Relaxed structures: R-3m KErTe2(0001) on P63mc CdSe(0001)A

4 cells of KErTe2(0001) on 4 of CdSe(0001)A, with [11-20] along [11-20]; the film is strained by −2.3% and −2.3% in the plane and +2.2% along its normal. The learned potential PET-MAD placed the film on the substrate, for up to three pairs of terminations. DFT then relaxed up to 6 Å on each side of the interface, with the rest of the substrate held and the rest of the film rigid, and the same atoms of each slab alone.

The interface (28 Cd, 12 Er, 12 K, 28 Se and 24 Te atoms), relaxed in r2SCAN+rVV10:
104
Lattice="8.6569 0 0 -4.3285 7.4971 0 0 0 61.44" pbc="T T F"
Cd 6.493 3.735 6.537
Se 2.168 1.248 7.331
Se 6.497 1.343 7.566
Se -0.092 4.949 7.552
Se 4.42 4.94 7.571
Cd 2.167 6.235 8.232
Cd 0.19 2.4 8.534
Cd 4.155 2.378 8.536
Cd -2.165 6.456 8.535
Se 2.164 6.247 10.951
Se 0.008 2.495 11.154
Se 4.32 2.494 11.156
Se -2.165 6.257 11.156
Cd 2.164 1.25 11.96
Cd 6.493 1.25 11.96
Cd 0 4.998 11.96
Cd 4.329 4.998 11.96
Se 2.164 1.25 14.613
Se 6.493 1.25 14.613
Se 0 4.998 14.613
Se 4.329 4.998 14.613
Cd 0 2.499 15.485
Cd 4.329 2.499 15.485
Cd -2.164 6.248 15.485
Cd 2.164 6.248 15.485
Se 0 2.499 18.137
Se 4.329 2.499 18.137
Se -2.164 6.248 18.137
Se 2.164 6.248 18.137
Cd 2.164 1.25 19.009
Cd 6.493 1.25 19.009
Cd 0 4.998 19.009
Cd 4.329 4.998 19.009
Se 2.164 1.25 21.662
Se 6.493 1.25 21.662
Se 0 4.998 21.662
Se 4.329 4.998 21.662
Cd 0 2.499 22.534
Cd 4.329 2.499 22.534
Cd -2.164 6.248 22.534
Cd 2.164 6.248 22.534
Se 2.151 6.369 25.144
Se -0.019 2.426 25.172
Se 4.33 2.424 25.172
Se -2.177 6.258 25.231
Cd 0.074 4.936 25.89
Cd 4.223 4.935 25.89
Cd 2.153 1.311 26.183
Cd 6.482 1.31 26.292
Cd -2.174 5.921 28.399
Se 0.264 5.131 28.521
Se 4.043 5.134 28.52
Se 2.156 1.258 28.844
Se 6.486 1.452 28.893
Cd -0.024 2.821 29.639
Cd 4.342 2.825 29.641
K 0.114 7.225 30.704
K 4.197 7.224 30.704
Te -0.006 2.462 32.623
Te 4.315 2.463 32.624
Te -2.173 6.083 32.763
Te 2.155 6.059 32.857
Er 2.154 1.138 34.402
Er 6.483 1.14 34.414
Er -0.025 4.893 34.487
Er 4.331 4.894 34.487
Te 2.152 3.644 36.182
Te 6.481 3.644 36.182
Te -0.012 7.393 36.182
Te 4.316 7.393 36.182
K -0.013 2.393 38.576
K 4.316 2.393 38.576
K -2.177 6.142 38.576
K 2.152 6.142 38.576
Te 2.152 1.143 40.971
Te 6.48 1.143 40.971
Te -0.012 4.891 40.971
Te 4.316 4.891 40.971
Er 2.152 3.644 42.718
Er 6.48 3.644 42.718
Er -0.012 7.393 42.718
Er 4.316 7.393 42.718
Te -0.012 2.394 44.465
Te 4.316 2.394 44.465
Te -2.176 6.143 44.465
Te 2.152 6.143 44.465
K 2.152 1.144 46.858
K 6.48 1.144 46.858
K -0.013 4.892 46.858
K 4.316 4.892 46.858
Te 2.152 3.642 49.254
Te 6.48 3.642 49.254
Te -0.012 7.39 49.254
Te 4.316 7.39 49.254
Er -0.013 2.405 51.009
Er 4.315 2.405 51.009
Er -2.177 6.126 51.04
Er 2.151 6.126 51.04
Te 2.152 1.196 52.8
Te 6.481 1.196 52.8
Te -0.008 4.841 52.806
Te 4.321 4.841 52.806
K -0.01 7.377 54.833
K 4.318 7.377 54.833

The strained slab of R-3m KErTe2(0001) alone (12 Er, 12 K and 24 Te atoms), relaxed in r2SCAN+rVV10:
48
Lattice="8.6569 0 0 -4.3285 7.4971 0 0 0 38.4" pbc="T T F"
K -0.012 7.399 7.185
K 4.316 7.401 7.185
Te -0.012 2.446 9.18
Te 4.317 2.445 9.18
Te -2.176 6.089 9.204
Te 2.153 6.089 9.204
Er 2.151 1.161 10.909
Er 6.48 1.161 10.909
Er -0.014 4.878 10.956
Er 4.315 4.877 10.956
Te 2.15 3.644 12.667
Te 6.478 3.644 12.667
Te -0.015 7.393 12.667
Te 4.314 7.393 12.667
K -0.015 2.394 15.06
K 4.313 2.394 15.06
K -2.179 6.143 15.06
K 2.149 6.143 15.06
Te 2.149 1.143 17.455
Te 6.478 1.143 17.455
Te -0.015 4.892 17.455
Te 4.313 4.892 17.455
Er 2.149 3.645 19.202
Er 6.478 3.645 19.202
Er -0.015 7.394 19.202
Er 4.314 7.394 19.202
Te -0.015 2.395 20.949
Te 4.314 2.395 20.949
Te -2.179 6.144 20.949
Te 2.15 6.144 20.949
K 2.149 1.144 23.343
K 6.478 1.144 23.343
K -0.015 4.893 23.343
K 4.313 4.893 23.343
Te 2.149 3.642 25.738
Te 6.478 3.642 25.738
Te -0.015 7.391 25.738
Te 4.313 7.391 25.738
Er -0.016 2.405 27.493
Er 4.313 2.405 27.493
Er -2.18 6.127 27.524
Er 2.149 6.127 27.524
Te 2.15 1.197 29.284
Te 6.478 1.197 29.284
Te -0.011 4.841 29.291
Te 4.318 4.841 29.291
K -0.013 7.377 31.318
K 4.315 7.377 31.318

The interface (28 Cd, 12 Er, 12 K, 28 Se and 24 Te atoms), relaxed in r2SCAN+rVV10:
104
Lattice="8.6569 0 0 -4.3285 7.4971 0 0 0 67.2" pbc="T T F"
Se 2.164 1.189 7.568
Se -0.056 5.033 7.571
Se 4.388 5.036 7.573
Cd 3.894 2.754 8.647
Cd 2.164 5.75 8.646
Cd 0.44 2.755 8.653
Cd -2.161 6.254 8.657
Se -0.002 2.505 11.245
Se 4.327 2.504 11.243
Se 2.164 6.253 11.241
Se -2.165 6.254 11.315
Cd 2.163 1.253 12.135
Cd 6.491 1.254 12.129
Cd -0.002 5.006 12.135
Cd 4.331 5.004 12.135
Se 2.164 1.25 14.784
Se 6.493 1.25 14.784
Se 0 4.998 14.784
Se 4.329 4.998 14.784
Cd 0 2.499 15.656
Cd 4.329 2.499 15.656
Cd -2.164 6.248 15.656
Cd 2.164 6.248 15.656
Se 0 2.499 18.309
Se 4.329 2.499 18.309
Se -2.164 6.248 18.309
Se 2.164 6.248 18.309
Cd 2.164 1.25 19.18
Cd 6.493 1.25 19.18
Cd 0 4.998 19.18
Cd 4.329 4.998 19.18
Se 2.164 1.25 21.833
Se 6.493 1.25 21.833
Se 0 4.998 21.833
Se 4.329 4.998 21.833
Cd 0 2.499 22.705
Cd 4.329 2.499 22.705
Cd -2.164 6.248 22.705
Cd 2.164 6.248 22.705
Se 0 2.499 25.357
Se 4.329 2.499 25.357
Se -2.164 6.248 25.357
Se 2.164 6.248 25.357
Cd 2.142 1.259 26.205
Cd 6.512 1.259 26.202
Cd -0.002 4.971 26.228
Cd 4.327 5.004 26.234
Se 1.986 1.383 28.877
Se 6.688 1.401 28.878
Se -0.003 4.838 28.948
Cd 4.335 2.384 29.012
Se 4.317 5.013 28.954
Cd -2.09 6.343 29.148
Cd 2.074 6.363 29.134
Cd 0.009 2.604 30.53
Se 0.061 1.786 32.805
K 2.155 2.561 35.081
K 6.632 2.561 35.084
Te 0.063 1.297 37.427
Te 4.391 1.311 37.386
Te -2.101 5.098 37.388
Te 2.224 5.098 37.388
Er 2.225 0.069 39.123
Er 6.545 0.069 39.123
Er 0.056 3.841 39.106
Er 4.384 3.843 39.101
Te 2.215 2.584 40.883
Te 6.543 2.584 40.883
Te 0.05 6.332 40.883
Te 4.379 6.332 40.883
K 0.05 1.333 43.276
K 4.378 1.333 43.276
K -2.115 5.082 43.276
K 2.214 5.082 43.276
Te 2.214 0.082 45.671
Te 6.543 0.082 45.671
Te 0.05 3.831 45.671
Te 4.378 3.831 45.671
Er 2.214 2.584 47.418
Er 6.543 2.584 47.418
Er 0.05 6.333 47.418
Er 4.379 6.333 47.418
Te 0.05 1.334 49.165
Te 4.379 1.334 49.165
Te -2.114 5.083 49.165
Te 2.215 5.083 49.165
K 2.214 0.084 51.559
K 6.542 0.084 51.559
K 0.05 3.832 51.559
K 4.378 3.832 51.559
Te 2.214 2.581 53.954
Te 6.543 2.581 53.954
Te 0.05 6.33 53.954
Te 4.378 6.33 53.954
Er 0.049 1.317 55.74
Er 4.378 1.317 55.74
Er -2.115 5.093 55.709
Er 2.213 5.093 55.709
Te 2.219 0.032 57.507
Te 6.547 0.032 57.507
Te 0.05 3.884 57.5
Te 4.379 3.884 57.5
K 2.216 2.568 59.534
K 6.545 2.568 59.534
